Relaxed structures from a DFT study of these cases:
- the reaction Ru(PhEt)(Et-chd) → Ru(PhEt)* + Et-chd (Ru(PhEt)(Et-chd) = (1-ethyl-1,4-cyclohexadiene)(ethylbenzene)ruthenium) on amorphous TiO2 with 4.1 OH per nm²
- the reaction O-H* + Ru(PhEt)(Et-chd) → O-Ru(Et-chd)(PhEt·H)* (Ru(PhEt)(Et-chd) = (1-ethyl-1,4-cyclohexadiene)(ethylbenzene)ruthenium) on amorphous TiO2 with 4.1 OH per nm²
- the reaction O-H* + Ru(PhEt)(Et-chd) → O-Ru(PhEt)(Et-chd·H)* (Ru(PhEt)(Et-chd) = (1-ethyl-1,4-cyclohexadiene)(ethylbenzene)ruthenium) on amorphous TiO2 with 4.1 OH per nm²
- (1-ethyl-1,4-cyclohexadiene)(ethylbenzene)ruthenium adsorbed on amorphous TiO2 with 4.1 OH per nm²

They can include metastable forms and reference structures, such as a clean host or a free molecule. Learned potentials proposed many of the starting structures, and made any amorphous part.

A slab (C16H28O75RuTi36), relaxed in r2SCAN+rVV10 with the first 47 atoms held:
156
Lattice="13 0 0 -6.5 11.2583 0 0 0 35" pbc="T T F"
O 7.145 3.862 6
O -3.152 5.491 6.403
O 4.19 3.112 6.476
O 3.922 0.177 6.751
Ti 8.773 4.061 6.781
O -2.293 8.465 6.923
O 9.6 2.466 7.042
Ti 5.65 3.967 7.069
Ti -2.344 6.75 7.475
Ti 3.905 1.723 7.724
O 5.365 5.664 7.66
Ti -2.189 10.043 7.885
O -0.652 6.258 7.987
Ti 9.406 1.253 8.396
O 8.118 4.448 8.43
O 4.618 8.38 8.356
O 4.009 11.092 8.418
O 5.609 2.754 8.466
O 7.615 0.843 8.588
O 2.293 1.978 8.579
O -0.467 9.516 8.633
O -3.709 9.711 8.83
Ti 5.281 6.845 9.042
O 4.681 0.531 9.054
O -3.212 6.684 9.059
O 7.301 7.459 9.077
O 1.489 4.777 9.332
O 6.505 10.214 9.357
Ti 4.756 9.804 9.48
Ti 6.247 1.338 9.596
Ti 8.244 5.801 9.605
Ti 0.101 5.889 9.558
Ti -5.105 9.102 9.731
O 9.809 2.031 9.945
O 3.756 6.204 9.909
Ti 1.299 1.832 10.098
Ti 0.307 9.35 10.187
O 2.165 9.78 10.227
O -0.526 1.768 10.281
O 6.402 5.481 10.282
O 0.693 7.411 10.531
Ti 2.87 4.807 10.566
O -1.097 5.112 10.661
O 4.293 3.589 10.766
O 5.373 8.192 10.752
O -0.17 11.157 10.923
O 1.778 0.325 10.963
O 6.772 2.568 11.089
Ti 10.987 1.431 11.196
O 8.9 5.044 11.158
O 1.814 3.08 11.339
O -1.389 8.981 11.259
O 4.392 10.728 11.271
Ti 5.805 4.257 11.445
O -4.395 8.773 11.436
Ti -2.456 4.967 11.841
Ti 2.67 10.125 11.944
O 8.778 0.714 12.149
O 10.687 3.064 12.147
O 1.957 5.516 12.094
Ti 1.512 7.299 12.29
Ti -2.822 8.581 12.339
O 4.673 5.584 12.366
Ti 5.066 7.501 12.353
O 3.127 8.124 12.351
O 0.945 9.324 12.422
O -2.452 6.767 12.536
Ti 2.162 0.096 12.725
Ti 7.44 1.795 12.677
Ti -0.748 10.35 12.674
O -2.699 10.626 12.731
O 6.785 6.988 12.98
O 11.921 1.204 13.084
Ti 1.869 3.394 13.205
O 6.303 3.896 13.333
O 5.447 9.006 13.422
O 6.288 0.685 13.507
O 2.164 1.656 13.597
O -5.588 10.361 13.615
O -2.235 4.756 13.805
Ti -1.474 3.023 13.874
O 0.248 3.693 13.912
O 0.526 6.847 13.878
O -1.203 9.054 13.907
Ti 5.443 10.825 13.896
H 0.301 5.906 13.972
Ti 7.309 8.384 13.97
O 3.502 10.538 14.006
O 8.348 2.575 14.136
O -3.819 8.194 14.051
O 3.221 4.058 14.238
Ti 4.76 4.956 14.192
Ti -2.996 6.447 14.438
O 4.382 6.709 14.658
H 7.112 0.359 15.027
Ti 7.444 4.139 15.048
O 8.451 5.607 14.994
Ti -0.24 8.184 15.317
O 1.442 8.963 15.263
O 10.781 2.439 15.388
O -1.814 6.878 15.642
Ti 2.752 10.105 15.614
O 7.853 0.349 15.665
O 5.834 4.64 15.7
O 6.705 8.183 15.668
O 5.778 11.117 15.658
Ti 9.057 1.894 15.805
H 0.19 4.76 15.942
H 2.258 6.12 16.058
Ti 5.016 7.59 16.13
H 6.231 10.393 16.118
O 8.163 3.219 16.546
O 3.965 9.005 16.458
O 9.848 0.391 16.841
H 10.821 0.39 16.858
C 0.477 5.235 16.874
O -0.782 9.116 16.912
C 1.855 5.825 17.029
H 8.338 7.333 17.033
H -4.452 9.779 17.088
H -0.231 9.775 17.344
H 5.344 5.644 17.432
Ru -0.591 7.02 17.398
H 2.586 5.156 17.51
O 5.045 6.551 17.604
H 9.496 5.093 17.698
H 2.043 7.965 17.701
C -4.011 7.798 17.764
C -3.909 9.178 17.809
C 1.494 7.038 17.851
H -1.125 4.317 18.008
C -0.29 5.008 18.029
C 9.428 5.512 18.706
H 7.268 5.721 18.702
C -3.307 6.992 18.665
C -3.106 9.792 18.768
H -3.034 10.872 18.807
C 0.767 6.869 19.051
H 7.838 4.137 19.246
H -2.81 5.019 19.314
C 8.041 5.208 19.277
C 0.337 5.434 19.345
H 1.18 4.789 19.645
C -2.474 7.618 19.596
C -2.386 9.011 19.656
H 0.968 8.872 19.76
H -0.391 5.408 20.159
C 0.917 7.858 20.172
H 7.962 5.553 20.31
H -1.955 7.012 20.33
H 3.068 7.62 20.354
H -1.752 9.476 20.402
H 0.045 7.829 20.831
C 2.181 7.574 20.989
H 2.142 6.578 21.434
H 2.298 8.297 21.798
